Relaxed surfaces of TaHfB3 (Cmcm)

Miller indices refer to the conventional cell with roughly a = 3.4 Å, b = 20.1 Å, c = 3.1 Å. A slab's termination, or an adsorbate's site, needn't be the most stable one. Unless it was free, the lattice is the bulk crystal's, which may come from another functional.

A (1 13 2) slab (60 B, 20 Hf and 20 Ta atoms), relaxed in r2SCAN+rVV10:
100
Lattice="7.4297 0 0 2.4324 13.5407 0 0 0 27.7098" pbc="T T F"
Hf 2.721 2.341 7.665
B 0.666 1.214 7.801
B 4.214 0.698 8.315
Hf 7.144 3.239 8.546
Ta 4.594 13.148 8.598
B 4.92 2.199 8.689
B 6.904 12.808 9.139
B 6.088 11.38 9.192
Ta 6.534 0.503 9.44
B 1.264 1.606 9.394
Hf 4.078 4.283 9.558
B 1.904 3.18 9.718
B 2.987 12.302 10.156
B 5.602 2.553 10.298
B 6.145 10.139 10.267
Ta 8.209 11.261 10.301
Ta 3.436 1.431 10.503
Hf 1.016 5.264 10.502
B 1.24 0.315 10.611
B 6.276 4.117 10.668
Hf 7.548 8.327 10.671
B 2.216 9.433 10.909
B 7.407 13.241 11.179
B 2.564 3.533 11.304
B 2.992 10.982 11.262
Ta 5.179 12.093 11.251
Ta 7.794 2.399 11.447
Hf 5.424 6.228 11.499
B 5.63 1.263 11.557
B 3.216 5.12 11.67
Hf 4.518 9.204 11.735
B 6.727 10.315 11.948
B 1.9 0.642 12.217
B 6.936 4.529 12.264
Ta 9.583 13.065 12.324
Ta 4.749 3.362 12.43
Hf 2.329 7.275 12.442
B 7.393 11.943 12.392
B 2.552 2.248 12.582
B 7.59 6.171 12.614
Hf 8.896 10.164 13.027
B 3.666 11.224 13.012
B 6.276 1.613 13.18
Ta 4.093 0.495 13.324
B 3.881 5.506 13.255
Ta 1.686 4.365 13.4
B 4.322 12.867 13.447
B 6.933 3.227 13.543
B 4.521 7.157 13.609
Hf 6.71 8.247 13.608
Hf 5.867 11.118 14.101
B 8.055 12.208 14.101
B 3.211 2.597 14.167
Ta 1.029 1.46 14.31
B 8.255 6.498 14.263
Ta 6.051 5.329 14.386
B 6.264 0.319 14.454
B 3.869 4.211 14.529
B 1.481 8.141 14.698
Hf 3.68 9.202 14.682
B 7.592 3.577 15.128
B 4.987 13.194 15.096
Ta 5.396 2.462 15.28
B 5.184 7.423 15.317
Hf 2.818 12.09 15.268
B 3.208 1.296 15.446
Ta 2.994 6.3 15.386
B 8.244 5.183 15.493
B 5.85 9.05 15.761
B 6.928 0.704 16.04
Hf 8.059 10.161 15.975
B 4.514 4.562 16.153
Hf 7.153 13.137 16.211
Ta 2.351 3.425 16.263
B 7.581 2.292 16.406
B 2.155 8.383 16.448
B 5.17 6.125 16.531
Ta 7.398 7.273 16.459
B 2.932 9.933 16.801
B 3.868 1.707 17.042
Hf 5.029 11.038 17.039
B 1.475 5.509 17.099
Hf 1.699 0.561 17.207
Ta 6.709 4.393 17.207
B 4.542 3.272 17.412
Ta 4.368 8.104 17.408
B 6.432 9.226 17.442
B 2.16 7.063 17.554
B 0.81 2.644 17.992
Hf 6.066 1.542 18.152
B 1.451 4.219 18.315
Ta 3.61 5.321 18.27
B 6.489 7.985 18.517
B 5.673 6.557 18.571
B 5.225 3.626 19.021
Ta 7.982 6.217 19.112
Hf 3.001 2.586 19.164
B 5.931 5.127 19.394
B 2.049 4.61 19.909
Hf 7.424 3.483 20.045

A (081) slab (36 B, 12 Hf and 12 Ta atoms), relaxed in r2SCAN+rVV10:
60
Lattice="3.3688 0 0 1.6844 15.9711 0 0 0 30.6146" pbc="T T F"
B 3.369 2.308 7.829
Hf 1.684 0.689 7.917
Ta 1.684 3.285 9.175
B 3.369 1.594 9.396
B 1.684 15.837 9.57
Hf 3.369 14.091 9.827
B 3.369 4.437 10.47
B 3.369 2.704 10.779
Ta 1.684 0.956 11.018
B 1.684 15.16 11.204
B 1.684 13.435 11.437
Hf 3.369 11.699 11.634
B 3.369 5.453 11.811
Ta 1.684 3.814 12.107
B 3.369 2.044 12.417
B 3.369 0.304 12.656
Hf 1.684 6.719 12.871
Ta 3.369 14.519 12.861
B 1.684 12.766 13.049
B 1.684 11.047 13.291
B 3.369 4.966 13.517
Hf 3.369 9.31 13.476
B 3.369 3.171 13.822
Ta 1.684 1.393 14.061
B 1.684 15.61 14.273
B 1.684 13.87 14.507
Ta 3.369 12.112 14.692
B 1.684 10.325 14.893
B 1.684 8.542 15.11
Hf 1.684 4.295 15.17
Hf 3.369 6.776 15.444
B 3.369 2.53 15.505
B 3.369 0.747 15.722
Ta 3.369 14.93 15.923
B 1.684 13.173 16.108
B 1.684 11.432 16.342
Ta 3.369 9.678 16.553
B 1.684 7.9 16.792
Hf 1.684 1.762 17.139
B 1.684 6.105 17.097
B 3.369 0.024 17.324
B 1.684 14.276 17.565
Hf 3.369 4.352 17.744
Ta 3.369 12.524 17.753
B 1.684 10.767 17.959
B 1.684 9.027 18.197
Ta 3.369 7.257 18.508
B 1.684 5.618 18.804
Hf 3.369 15.344 18.981
B 1.684 13.607 19.178
B 1.684 11.882 19.41
Ta 3.369 10.115 19.597
B 1.684 8.367 19.836
B 1.684 6.634 20.145
Hf 3.369 12.951 20.787
B 1.684 11.205 21.045
B 1.684 9.478 21.219
Ta 3.369 7.787 21.44
Hf 3.369 10.382 22.697
B 1.684 8.763 22.785

A (152) slab (48 B, 16 Hf and 16 Ta atoms), relaxed in r2SCAN+rVV10:
80
Lattice="7.4297 0 0 -0.2075 10.5246 0 0 0 25.3943" pbc="T T F"
B 0.805 1.51 7.683
B 5.214 5.106 7.728
Ta 6.718 3.334 7.835
Hf 7.253 6.237 7.913
Hf 2.055 8.607 7.944
B 1.347 4.472 8.028
B 0.662 10.444 8.159
B 1.583 2.833 8.338
B 4.15 9.54 8.462
Ta 2.917 0.944 8.651
B 5.117 1.982 8.936
B 2.055 5.763 8.9
Ta 3.673 3.869 8.961
Hf 4.271 6.848 9.142
Hf 6.452 8.979 9.19
B 5.832 4.926 9.337
B 5.14 0.314 9.401
Ta 7.309 1.343 9.845
B 1.229 9.961 9.796
B 5.811 3.254 9.967
B 2.107 2.463 10.227
B 6.466 6.314 10.237
Ta 0.571 4.328 10.3
B 2.758 5.462 10.565
Hf 1.218 7.365 10.565
Hf 3.404 9.372 10.707
B 2.108 0.773 10.833
B 5.592 10.397 11.114
Ta 4.28 1.845 11.209
B 2.78 3.767 11.199
B 3.424 6.82 11.545
B 6.474 2.913 11.573
Ta 4.955 4.853 11.564
B 7.148 5.944 11.902
Hf 5.614 7.845 11.949
Hf 0.352 9.869 12.048
B 6.471 1.222 12.16
B 2.755 0.367 12.483
Ta 1.237 2.342 12.508
B 7.137 4.248 12.552
B 3.423 3.415 12.842
Ta 1.892 5.321 12.886
B 0.375 7.296 12.912
B 4.088 6.44 13.234
Hf 2.57 8.318 13.346
Hf 4.738 10.342 13.445
B 3.411 1.719 13.492
B 7.135 0.842 13.849
Ta 5.604 2.81 13.83
B 4.086 4.75 13.821
B 0.35 3.895 14.195
Ta 6.279 5.818 14.186
B 4.76 7.79 14.281
B 1.022 6.89 14.562
Hf 6.948 8.815 14.687
Hf 1.911 0.298 14.829
B 0.372 2.2 14.83
Ta 2.559 3.334 15.094
B 4.094 1.349 15.157
B 1.023 5.2 15.168
B 4.748 4.409 15.427
Ta 3.251 6.319 15.55
B 1.693 8.226 15.598
B 5.42 7.348 15.993
B 4.728 2.737 16.058
Hf 3.9 9.208 16.204
Hf 6.289 0.815 16.252
Ta 6.887 3.794 16.434
B 1.074 1.9 16.494
B 5.443 5.681 16.458
Ta 0.212 6.719 16.743
B 6.202 8.647 16.932
B 1.547 4.829 17.056
B 2.26 7.743 17.235
B 1.783 3.191 17.367
Hf 3.307 1.425 17.482
Hf 0.867 9.58 17.45
Ta 3.842 4.329 17.559
B 5.346 2.557 17.666
B 2.325 6.153 17.711
